Relaxed point defects in Zn2SnSiP4 (I-4)

Each is one defect in a periodic cell, named by the atoms that it adds and removes. Nearby atoms may have rearranged, and its site needn't be the most stable one. Unless it was free, the lattice is the bulk crystal's, which may come from another functional.

Si in place of one Zn atom (P24Si7Sn6Zn11, charge +1, atomic moments summing to 0.4 μB), relaxed in r2SCAN+rVV10:
48
Lattice="2.7473 -8.2418 -5.4342 2.7473 8.2418 -5.4342 8.2418 -2.7473 5.4342" pbc="T T T"
Zn 5.45 -2.767 -8.163
P 6.981 -4.107 -6.91
P 4.013 -1.409 -6.876
P 9.437 -1.376 -6.938
P 6.968 1.412 -6.881
P 4.022 4.098 -6.904
Sn 5.508 -5.486 -5.422
Si 13.707 -2.751 -5.405
Zn 8.231 -2.738 -5.444
Sn 5.491 0.003 -5.429
Sn 10.914 0.058 -5.445
Zn 2.775 2.733 -5.445
P 12.417 -1.537 -4.066
P 4.04 7.008 -4.064
P 6.871 -6.99 -3.994
P 4.12 -3.996 -4.002
P 9.602 -3.999 -3.992
P 6.892 -1.482 -3.994
P 4.11 1.488 -3.966
P 6.915 3.972 -3.956
P 9.556 1.571 -3.93
Si 5.452 -8.196 -2.733
Zn 2.778 -5.489 -2.748
Zn 8.234 -5.493 -2.724
Si 11.023 -2.796 -2.728
Si 5.512 -2.738 -2.732
Zn 2.767 -0.046 -2.728
Zn 8.244 0.001 -2.714
Si 5.512 2.734 -2.702
P 9.726 -6.85 -1.469
P 6.752 -4.134 -1.468
P 4.27 -1.359 -1.472
P 9.784 -1.361 -1.495
P 1.223 1.299 -1.405
P 6.762 1.351 -1.429
P 9.754 4.175 -1.387
Zn 5.499 -5.475 -0.011
Zn 10.984 -5.504 -0.001
Sn 2.811 -2.774 -0.013
Sn 8.267 -2.748 -0.045
Zn 5.497 -0.007 0.011
Sn 8.233 2.712 0.06
P 9.631 -4.232 1.433
P 6.862 -1.289 1.427
P 9.631 1.189 1.467
Si 8.28 -5.471 2.73
Zn 5.476 -2.71 2.713
Si 8.182 -0.022 2.726

Sn in place of one Zn atom (P24Si6Sn7Zn11, charge +2), loosely relaxed in r2SCAN+rVV10:
48
Lattice="2.7473 -8.2418 -5.4342 2.7473 8.2418 -5.4342 8.2418 -2.7473 5.4342" pbc="T T T"
Zn 5.496 -2.767 -8.155
P 7.003 -4.097 -6.893
P 4.003 -1.4 -6.899
P 9.48 -1.401 -6.891
P 7.05 1.327 -6.792
P 3.939 4.168 -6.796
Sn 5.542 -5.54 -5.501
Zn 8.239 -2.753 -5.424
Sn 5.442 -0.042 -5.389
P 4.193 -3.94 -4.079
P 12.295 -1.564 -4.087
P 6.881 -6.983 -3.983
P 9.612 -4.007 -4.004
P 6.884 -1.499 -3.981
P 4.113 1.489 -3.967
P 9.604 1.479 -3.981
P 6.88 4.002 -3.969
P 4.096 6.984 -3.982
Si 5.515 -8.267 -2.75
Sn 2.745 -5.497 -2.735
Zn 8.248 -5.487 -2.736
Si 10.95 -2.774 -2.683
Si 5.529 -2.724 -2.667
Zn 2.741 -0.005 -2.718
Zn 8.232 0 -2.714
Si 5.504 2.742 -2.702
P 9.739 -6.85 -1.475
P 6.766 -4.143 -1.451
P 9.727 -1.356 -1.452
P 4.241 -1.346 -1.45
P 1.249 1.359 -1.47
P 9.73 4.126 -1.455
P 6.746 1.346 -1.449
Sn 8.198 -8.195 -0.07
Zn 10.94 -5.473 -0.031
Zn 5.533 -5.44 0.045
Sn 2.796 -2.709 0.042
Sn 8.238 -2.741 0.003
Zn 10.957 -0.053 0.048
Zn 0.044 -0.031 -0.046
Zn 5.501 -0.001 0.014
Sn 8.24 2.731 -0.012
P 9.631 -4.234 1.445
P 9.626 1.26 1.449
P 6.852 -1.263 1.451
Si 8.221 -5.463 2.684
Zn 5.498 -2.747 2.713
Si 8.24 0 2.701

Sn in place of one Si atom (P24Si5Sn7Zn12, charge -2), relaxed in r2SCAN+rVV10:
48
Lattice="2.7473 -8.2418 -5.4342 2.7473 8.2418 -5.4342 8.2418 -2.7473 5.4342" pbc="T T T"
Zn 5.428 2.684 -8.157
Zn 5.5 -2.741 -8.146
Si 8.265 0.005 -8.098
P 3.992 -1.472 -6.854
P 6.968 1.385 -6.878
P 3.98 4.134 -6.947
P 9.602 -1.228 -6.775
P 6.937 -3.969 -6.742
Sn 5.499 -0.066 -5.472
Sn 5.46 -5.498 -5.436
Zn 8.337 -2.627 -5.398
P 4 1.36 -4.127
P 7.022 4.161 -4.101
P 6.841 -6.996 -3.998
P 4.053 -4.059 -3.965
P 9.62 -4.002 -3.999
P 12.38 -1.612 -3.955
P 6.853 -1.504 -3.958
P 4.112 7.01 -3.954
P 9.379 1.557 -3.885
Zn 8.24 -5.498 -2.818
Zn 2.671 -0.069 -2.776
Si 5.453 -2.77 -2.73
Si 11.038 -2.829 -2.709
Zn 8.217 -0.058 -2.669
Sn 5.537 2.731 -2.718
Si 10.882 2.743 -2.731
Zn 8.246 5.586 -2.62
P 9.814 -6.79 -1.678
P 6.75 -4.154 -1.522
P 9.751 -1.426 -1.507
P 4.227 -1.332 -1.503
P 1.246 1.352 -1.487
P 9.721 4.15 -1.422
P 6.849 1.219 -1.247
Zn 5.495 -5.477 -0.057
Zn 11.008 -0.018 -0.112
Zn 10.952 -5.577 -0.016
Sn 8.228 -2.769 -0.036
Sn 2.72 -2.694 -0.034
Zn 0.011 -0.006 0.006
Zn 5.458 -0.075 0.083
Sn 8.308 2.729 0.078
Sn 8.424 -7.981 0.195
P 9.557 -4.326 1.398
P 9.753 1.212 1.415
P 6.896 -1.291 1.467
Si 8.279 0.04 2.647

P in place of one Si atom (P49Si11Sn12Zn24, charge +1), relaxed in r2SCAN+rVV10:
96
Lattice="-8.2418 -8.2418 -5.4342 8.2418 -8.2418 -5.4342 5.4945 -5.4945 10.8683" pbc="T T T"
Zn -0.006 -13.746 -8.157
P 1.496 -15.103 -6.891
P -1.496 -12.374 -6.895
P 3.985 -12.375 -6.86
Sn 0.022 -16.492 -5.441
Zn 2.742 -13.765 -5.427
Zn -2.748 -13.704 -5.428
Sn -0.03 -10.98 -5.44
Sn 5.498 -10.986 -5.436
Zn 8.241 -8.243 -5.431
P -1.356 -14.959 -3.964
P 4.117 -14.993 -3.985
P 1.354 -12.509 -3.963
P 6.878 -12.474 -3.981
P -6.883 -9.498 -3.981
P -1.39 -9.489 -3.978
P 4.103 -9.502 -3.987
P -4.11 -6.983 -3.982
P 1.392 -6.981 -3.982
P 6.871 -6.996 -3.985
Zn 2.759 -16.494 -2.745
P 0.002 -13.737 -2.715
Si 5.504 -13.74 -2.717
Zn -2.756 -10.99 -2.734
Zn 2.749 -10.983 -2.698
Zn 8.24 -10.986 -2.709
Si -5.486 -8.252 -2.724
Si 0.002 -8.231 -2.717
Si 5.488 -8.243 -2.711
Zn -2.757 -5.492 -2.707
Zn 2.754 -5.482 -2.715
P 4.236 -17.844 -1.451
P 1.232 -15.095 -1.471
P 6.748 -15.133 -1.452
P -1.223 -12.38 -1.466
P 4.245 -12.35 -1.455
P 1.259 -9.616 -1.452
P -4.237 -9.637 -1.442
P 6.743 -9.623 -1.434
P -1.252 -6.85 -1.446
P 4.252 -6.848 -1.434
P 1.256 -4.132 -1.445
Zn 5.498 -16.49 0
Sn 2.759 -13.713 0.006
Sn 8.24 -13.749 -0.001
Zn 0.036 -10.986 -0.003
Zn 5.494 -10.992 0.008
Zn 10.983 -10.995 -0.001
Sn -2.742 -8.243 -0.009
Sn 2.747 -8.231 0.004
Zn -0.001 -5.487 0.006
Sn 2.741 -2.742 -0.002
P 1.361 -17.726 1.426
P 4.126 -15.236 1.437
P 6.854 -12.255 1.449
P -4.129 -12.245 1.437
P -1.364 -9.751 1.426
P 4.137 -9.725 1.445
P 6.853 -17.746 1.452
P 9.62 -15.238 1.454
P 1.369 -12.239 1.458
P 9.623 -9.743 1.453
P 1.356 -6.75 1.451
P 4.122 -4.238 1.454
Si 2.735 -16.478 2.709
Si 8.234 -16.492 2.721
Zn -0.002 -13.731 2.726
Zn 5.487 -13.744 2.719
Zn 10.99 -13.744 2.711
Si -2.748 -10.991 2.709
Si 2.756 -10.98 2.727
Si 8.236 -11.002 2.718
Zn -0.006 -8.254 2.708
Zn 5.49 -8.245 2.739
Si 2.737 -5.496 2.719
P 1.493 -15.096 3.988
P 6.985 -15.105 3.997
P -1.5 -12.371 3.986
P 4.005 -12.375 3.99
P 9.5 -12.38 3.981
P 1.489 -9.602 3.986
P 6.983 -9.612 3.983
P 3.994 -6.884 3.985
P 1.487 -4.113 3.991
Zn 2.742 -13.729 5.436
Zn 8.241 -13.731 5.436
Sn -0.001 -10.992 5.432
Sn 5.488 -10.99 5.444
Sn 10.99 -10.995 5.429
Zn 2.74 -8.248 5.441
Zn 8.213 -8.241 5.428
Sn 5.487 -5.521 5.439
P 4.104 -9.495 6.891
P 6.883 -6.986 6.891
Si 5.492 -8.246 8.157
P 4.242 -6.855 9.419
